Relaxed structures from a DFT study of Sc at the Σ5 (210)[001] symmetric tilt grain boundary in fcc Ir

They can include metastable forms and reference structures, such as a clean host or a free molecule. Learned potentials proposed many of the starting structures, and made any amorphous part.

A bicrystal and its third vector (Ir149Sc), relaxed in r2SCAN:
150
Lattice="9.6125 4.2988 0.0015 0 8.5976 0.003 0 0.0093 26.6358" pbc="T T T"
Ir 0.001 0.472 1.172
Ir 1.925 4.771 1.172
Ir 5.765 4.771 1.173
Ir 3.845 9.068 1.177
Ir 7.689 9.07 1.173
Ir 0 3.011 1.836
Ir 3.845 3.009 1.838
Ir 1.922 7.309 1.838
Ir 5.767 7.309 1.84
Ir 7.69 11.609 1.838
Ir 1.922 1.29 2.749
Ir 0 5.589 2.747
Ir 7.689 5.589 2.749
Ir 5.768 9.888 2.749
Ir 3.845 5.588 2.756
Ir 1.922 3.852 3.64
Ir 5.768 3.851 3.638
Ir 3.844 8.149 3.644
Ir 7.69 8.15 3.641
Ir 9.611 12.45 3.642
Ir 3.845 2.148 4.448
Ir 1.92 6.451 4.449
Ir 5.768 6.451 4.451
Ir 9.611 6.45 4.45
Ir 7.69 10.749 4.451
Ir -0.001 4.726 5.324
Ir 3.844 4.725 5.329
Ir 7.689 4.726 5.326
Ir 1.921 9.026 5.331
Ir 5.767 9.026 5.329
Ir 1.918 3.012 6.226
Ir 5.77 3.012 6.223
Ir 3.844 7.312 6.234
Ir 7.69 7.31 6.225
Ir 9.611 11.609 6.225
Ir 0.001 1.306 7.004
Ir 1.921 5.606 7.003
Ir 5.767 5.606 7.005
Ir 3.844 9.908 7.016
Ir 7.687 9.904 7.006
Ir 0.003 3.886 7.916
Ir 3.844 3.899 7.89
Ir 7.686 3.885 7.914
Ir 1.923 8.184 7.915
Ir 5.765 8.183 7.917
Ir 1.926 2.167 8.783
Ir 0.002 6.463 8.774
Ir 3.844 6.462 8.792
Ir 7.686 6.464 8.775
Ir 5.762 10.765 8.784
Ir 1.924 4.761 9.598
Ir 5.764 4.761 9.599
Ir 9.593 4.754 9.578
Ir 3.844 9.073 9.62
Ir 7.706 9.053 9.578
Ir 3.843 3.036 10.532
Ir 1.921 7.317 10.502
Ir 5.766 7.318 10.504
Ir 9.609 7.315 10.49
Ir 7.691 11.614 10.49
Ir 1.908 1.288 11.35
Ir 3.844 5.558 11.397
Ir 7.715 5.618 11.388
Ir 5.78 9.886 11.351
Ir 9.584 9.917 11.388
Ir 1.88 3.862 12.079
Ir 5.807 3.861 12.076
Ir 3.843 8.126 12.08
Ir 7.689 8.148 12.08
Ir 9.611 12.447 12.08
Ir 0.035 2.103 13.285
Sc 3.844 2.13 13.288
Ir 1.913 6.407 13.287
Ir 5.774 6.408 13.288
Ir 7.654 10.7 13.289
Ir 1.881 3.861 14.497
Ir 5.808 3.86 14.494
Ir -0.001 8.147 14.494
Ir 3.845 8.125 14.495
Ir 7.691 8.147 14.496
Ir 1.909 1.288 15.225
Ir 3.845 5.557 15.177
Ir 7.716 5.617 15.186
Ir 5.78 9.885 15.224
Ir 9.586 9.916 15.186
Ir 3.844 3.035 16.044
Ir 1.922 7.316 16.07
Ir 5.767 7.317 16.072
Ir 9.609 7.314 16.086
Ir 7.692 11.613 16.085
Ir 1.925 4.761 16.975
Ir 5.764 4.76 16.976
Ir 9.594 4.753 16.997
Ir 3.844 9.072 16.961
Ir 7.707 9.052 16.997
Ir 1.927 2.166 17.792
Ir 0.003 6.463 17.798
Ir 3.845 6.461 17.783
Ir 7.686 6.463 17.799
Ir 5.762 10.764 17.791
Ir 0.004 3.885 18.656
Ir 3.845 3.899 18.685
Ir 7.687 3.886 18.655
Ir 1.924 8.183 18.657
Ir 5.766 8.183 18.658
Ir 0.001 1.305 19.568
Ir 1.921 5.605 19.569
Ir 5.767 5.605 19.571
Ir 3.844 9.907 19.566
Ir 7.688 9.903 19.57
Ir 1.919 3.011 20.348
Ir 5.771 3.011 20.345
Ir 0 7.309 20.348
Ir 3.845 7.311 20.339
Ir 7.691 7.309 20.349
Ir -0.001 4.726 21.248
Ir 3.844 4.725 21.247
Ir 7.689 4.726 21.25
Ir 5.767 9.025 21.247
Ir 1.922 9.025 21.25
Ir 3.845 2.147 22.127
Ir 1.921 6.45 22.124
Ir 5.769 6.45 22.125
Ir 9.611 6.449 22.125
Ir 7.691 10.748 22.125
Ir 1.922 3.85 22.933
Ir 5.768 3.85 22.93
Ir 3.845 8.148 22.93
Ir 7.691 8.149 22.932
Ir 9.611 12.448 22.932
Ir 1.922 1.291 23.825
Ir 0 5.59 23.825
Ir 3.845 5.589 23.818
Ir 7.69 5.59 23.826
Ir 5.768 9.889 23.825
Ir 0 3.013 24.737
Ir 3.845 3.012 24.738
Ir 1.922 7.312 24.735
Ir 5.767 7.311 24.736
Ir 7.69 11.611 24.738
Ir 0.001 0.469 25.402
Ir 1.925 4.768 25.401
Ir 5.765 4.768 25.403
Ir 3.845 9.065 25.405
Ir 7.689 9.067 25.403
Ir 1.923 2.221 26.61
Ir 0.004 6.516 26.608
Ir 3.845 6.524 26.61
Ir 7.686 6.516 26.61
Ir 5.766 10.819 26.61

A bicrystal and its third vector (Ir59Sc), relaxed in r2SCAN:
60
Lattice="5.7675 4.2988 0.0002 -1.9225 4.2988 0.0002 0 0.001 26.7109" pbc="T T T"
Ir -0.002 0.469 1.172
Ir 1.927 4.765 1.173
Ir -0.001 3.01 1.838
Ir 3.848 3.006 1.839
Ir 0 5.587 2.75
Ir 3.847 5.583 2.758
Ir 1.921 3.848 3.641
Ir 3.847 8.146 3.64
Ir -0.001 2.147 4.449
Ir 1.922 6.446 4.45
Ir 0 4.723 5.331
Ir 3.845 4.72 5.33
Ir 1.918 3.012 6.226
Ir 3.85 7.306 6.225
Ir 0.003 1.304 7.008
Ir 1.918 5.603 7.01
Ir -0.001 3.88 7.929
Ir 3.844 3.888 7.893
Ir 1.934 2.167 8.777
Ir 3.833 6.453 8.782
Ir -0.013 0.438 9.575
Ir 1.929 4.759 9.623
Ir -0.003 3.006 10.504
Ir 3.845 3.022 10.548
Ir -0.003 5.578 11.324
Ir 3.865 5.572 11.367
Ir 1.88 3.839 12.107
Ir 3.879 8.162 12.109
Ir 0.008 2.102 13.33
Sc 1.938 6.426 13.326
Ir 1.88 3.837 14.544
Ir 3.879 8.158 14.543
Ir -0.003 5.576 15.327
Ir 3.865 5.57 15.284
Ir -0.003 3.003 16.147
Ir 3.845 3.02 16.104
Ir 1.929 4.756 17.029
Ir -0.013 0.435 17.075
Ir 1.934 2.164 17.875
Ir 3.834 6.45 17.869
Ir -0.001 3.877 18.722
Ir 3.844 3.886 18.759
Ir 0.003 1.301 19.642
Ir 1.918 5.6 19.642
Ir 1.918 3.009 20.425
Ir 3.85 7.304 20.426
Ir 0 4.72 21.321
Ir 3.845 4.717 21.321
Ir -0.001 2.144 22.202
Ir 1.922 6.443 22.201
Ir 1.921 3.845 23.009
Ir 3.847 8.143 23.011
Ir 0 5.585 23.902
Ir 3.847 5.58 23.894
Ir -0.001 3.008 24.813
Ir 3.848 3.004 24.812
Ir -0.001 0.466 25.479
Ir 1.927 4.761 25.479
Ir 1.928 2.203 26.682
Ir 3.844 6.512 26.682

A bicrystal and its third vector (Ir29Sc), relaxed in r2SCAN:
30
Lattice="3.845 0 0.0001 1.9225 4.2988 0.0037 0.001 0.0224 26.8495" pbc="T T T"
Ir 3.845 0.494 1.173
Ir 3.845 3.025 1.841
Ir 1.923 1.305 2.757
Ir 1.922 3.874 3.634
Ir 3.845 2.171 4.451
Ir 1.923 0.444 5.336
Ir 1.923 3.036 6.216
Ir 3.845 1.33 7.008
Ir 3.845 3.905 7.909
Ir 1.923 2.183 8.772
Ir 3.845 0.462 9.603
Ir 3.845 3.031 10.569
Ir 1.922 1.27 11.306
Ir 1.922 3.893 12.147
Sc 3.844 2.136 13.395
Ir 1.921 3.893 14.643
Ir 1.921 1.269 15.483
Ir 3.844 3.03 16.221
Ir 3.844 0.461 17.188
Ir 1.921 2.182 18.017
Ir 3.844 3.904 18.882
Ir 3.844 1.328 19.782
Ir 1.921 3.033 20.571
Ir 1.921 0.443 21.455
Ir 3.843 2.169 22.34
Ir 1.921 3.87 23.153
Ir 1.921 1.306 24.032
Ir 3.844 3.031 24.951
Ir 3.843 0.487 25.619
Ir 1.923 2.252 26.83
